Relaxed crystal structures

Mg2SnGeAs4 (I-4), relaxed in r2SCAN+rVV10:
{"group": "I-4", "cell": {"a": 6.004, "c": 11.471}, "sites": [["Mg", "2a", 0, 0, 0], ["Mg", "2c", 0, 0.5, 0.25], ["Sn", "2b", 0, 0, 0.5], ["Ge", "2d", 0, 0.5, 0.75], ["As", "8g", 0.2356, 0.2621, 0.8694]]}

Mg2GeSiAs4 (I-4), relaxed in r2SCAN+rVV10:
{"group": "I-4", "cell": {"a": 5.93, "c": 10.807}, "sites": [["Mg", "2a", 0, 0, 0], ["Mg", "2c", 0, 0.5, 0.25], ["Ge", "2b", 0, 0, 0.5], ["Si", "2d", 0, 0.5, 0.75], ["As", "8g", 0.2442, 0.2804, 0.8718]]}

Mg2PbSiAs4 (I-4), relaxed in r2SCAN+rVV10:
{"group": "I-4", "cell": {"a": 5.994, "c": 11.526}, "sites": [["Mg", "2a", 0, 0, 0], ["Mg", "2c", 0, 0.5, 0.25], ["Pb", "2b", 0, 0, 0.5], ["Si", "2d", 0, 0.5, 0.75], ["As", "8g", 0.2224, 0.2608, 0.8633]]}

Ca2SnSiAs4 (I-4), relaxed in r2SCAN+rVV10:
{"group": "I-4", "cell": {"a": 6.946, "c": 8.67}, "sites": [["Ca", "2a", 0, 0, 0], ["Ca", "2c", 0, 0.5, 0.25], ["Sn", "2b", 0, 0, 0.5], ["Si", "2d", 0, 0.5, 0.75], ["As", "8g", 0.2325, 0.3053, 0.8645]]}

Na2SbAs4P (I-4), relaxed in r2SCAN+rVV10:
{"group": "I-4", "cell": {"a": 6.858, "c": 8.886}, "sites": [["Na", "2a", 0, 0, 0], ["Na", "2c", 0, 0.5, 0.25], ["Sb", "2b", 0, 0, 0.5], ["P", "2d", 0, 0.5, 0.75], ["As", "8g", 0.226, 0.3064, 0.8641]]}

Ca2SnSiAs4 (I-4), relaxed in HSEsol:
{"group": "I-4", "cell": {"a": 6.907, "c": 8.683}, "sites": [["Ca", "2a", 0, 0, 0], ["Ca", "2c", 0, 0.5, 0.25], ["Sn", "2b", 0, 0, 0.5], ["Si", "2d", 0, 0.5, 0.75], ["As", "8g", 0.2334, 0.3064, 0.8641]]}
